Relaxed surfaces of LaRh2As (Pnma)

Miller indices refer to the conventional cell with roughly a = 7.5 Å, b = 6.8 Å, c = 5.9 Å. A slab's termination, or an adsorbate's site, needn't be the most stable one. Unless it was free, the lattice is the bulk crystal's, which may come from another functional.

A (101) slab (8 As, 8 La and 16 Rh atoms), relaxed in RPBE:
32
Lattice="6.9296 0 0 0 9.6481 0 0 0 23.7987" pbc="T T F"
La 5.197 8.05 7.842
La 1.732 3.093 8.23
As 1.732 6.213 8.418
Rh 3.834 0.956 8.563
Rh 6.561 0.956 8.563
As 5.197 3.01 9.168
Rh 3.79 5.148 9.376
Rh 6.604 5.148 9.376
As 1.732 0.341 9.637
Rh 0.3 7.9 9.714
Rh 3.165 7.9 9.714
As 5.197 6.861 10.778
Rh 0.345 2.579 10.852
Rh 3.12 2.579 10.852
La 5.197 0.454 11.118
La 1.732 5.49 11.491
La 5.197 4.158 12.307
La 1.732 9.194 12.681
Rh 3.81 7.069 12.947
Rh 6.585 7.069 12.947
As 1.732 2.787 13.021
Rh 3.765 1.748 14.084
Rh 6.63 1.748 14.084
As 5.197 9.307 14.162
Rh 0.325 4.5 14.423
Rh 3.139 4.5 14.423
As 1.732 6.638 14.63
Rh 0.369 8.692 15.235
Rh 3.096 8.692 15.235
As 5.197 3.435 15.381
La 5.197 6.555 15.569
La 1.732 1.598 15.956

A (101) slab with C added as an adsorbate (8 As, 1 C, 8 La and 16 Rh atoms), relaxed in RPBE with the first 17 atoms held:
33
Lattice="6.9296 0 0 0 9.6481 0 0 0 23.7987" pbc="T T F"
La 5.197 8.05 6.592
La 1.732 3.093 6.98
As 1.732 6.213 7.168
Rh 3.834 0.956 7.313
Rh 6.561 0.956 7.313
As 5.197 3.01 7.918
Rh 3.79 5.148 8.126
Rh 6.604 5.148 8.126
As 1.732 0.341 8.387
Rh 0.3 7.9 8.464
Rh 3.165 7.9 8.464
As 5.197 6.861 9.528
Rh 0.345 2.579 9.602
Rh 3.12 2.579 9.602
La 5.197 0.454 9.868
La 1.732 5.49 10.241
La 5.197 4.158 11.057
La 1.711 9.285 11.389
Rh 6.555 6.847 11.526
As 1.484 2.779 11.781
Rh 3.811 7.281 12.066
Rh 3.812 2.048 12.469
As 4.469 9.486 13.103
Rh 3.041 4.641 13.223
Rh 6.671 1.637 13.341
Rh 0.262 4.409 13.313
As 1.47 6.606 13.334
Rh 6.668 8.577 13.613
As 5.122 3.481 14.237
Rh 2.396 8.778 14.173
C 0.893 0.341 14.261
La 4.982 6.514 14.471
La 2.229 2.489 14.837

A (101) slab with C added as an adsorbate (8 As, 1 C, 8 La and 16 Rh atoms), relaxed in RPBE with the first 17 atoms held:
33
Lattice="6.9296 0 0 0 9.6481 0 0 0 23.7987" pbc="T T F"
La 5.197 8.05 6.592
La 1.732 3.093 6.98
As 1.732 6.213 7.168
Rh 3.834 0.956 7.313
Rh 6.561 0.956 7.313
As 5.197 3.01 7.918
Rh 3.79 5.148 8.126
Rh 6.604 5.148 8.126
As 1.732 0.341 8.387
Rh 0.3 7.9 8.464
Rh 3.165 7.9 8.464
As 5.197 6.861 9.528
Rh 0.345 2.579 9.602
Rh 3.12 2.579 9.602
La 5.197 0.454 9.868
La 1.732 5.49 10.241
La 5.197 4.158 11.057
La 1.686 9.251 11.434
As 1.808 2.789 11.712
Rh 3.817 7.164 11.705
Rh 6.547 7.204 11.885
Rh 6.634 1.829 12.621
Rh 3.831 1.689 12.693
As 5.506 9.32 13.03
Rh 0.348 4.529 13.211
As 1.848 6.582 13.23
Rh 3.155 4.419 13.261
Rh 3.25 8.816 14.003
As 5.248 3.333 14.152
Rh 0.606 8.5 14.25
La 5.134 6.458 14.369
La 1.734 2.215 14.726
C 1.941 9.386 15.217

A (101) slab (8 As, 8 La and 16 Rh atoms), relaxed in RPBE with the first 17 atoms held:
32
Lattice="6.9296 0 0 0 9.6481 0 0 0 23.7987" pbc="T T F"
La 5.197 8.05 6.592
La 1.732 3.093 6.98
As 1.732 6.213 7.168
Rh 3.834 0.956 7.313
Rh 6.561 0.956 7.313
As 5.197 3.01 7.918
Rh 3.79 5.148 8.126
Rh 6.604 5.148 8.126
As 1.732 0.341 8.387
Rh 0.3 7.9 8.464
Rh 3.165 7.9 8.464
As 5.197 6.861 9.528
Rh 0.345 2.579 9.602
Rh 3.12 2.579 9.602
La 5.197 0.454 9.868
La 1.732 5.49 10.241
La 5.197 4.158 11.057
La 1.78 9.203 11.422
Rh 6.708 6.9 11.61
As 1.682 2.782 11.771
Rh 3.955 7.225 11.793
Rh 6.49 1.705 12.679
Rh 3.621 1.824 13.001
As 4.918 9.365 12.968
Rh 3.167 4.572 13.146
Rh 0.348 4.421 13.235
As 1.657 6.604 13.391
Rh 0.178 8.721 13.816
As 5.19 3.433 14.138
Rh 2.878 8.664 14.071
La 5.215 6.563 14.306
La 1.4 1.625 14.698
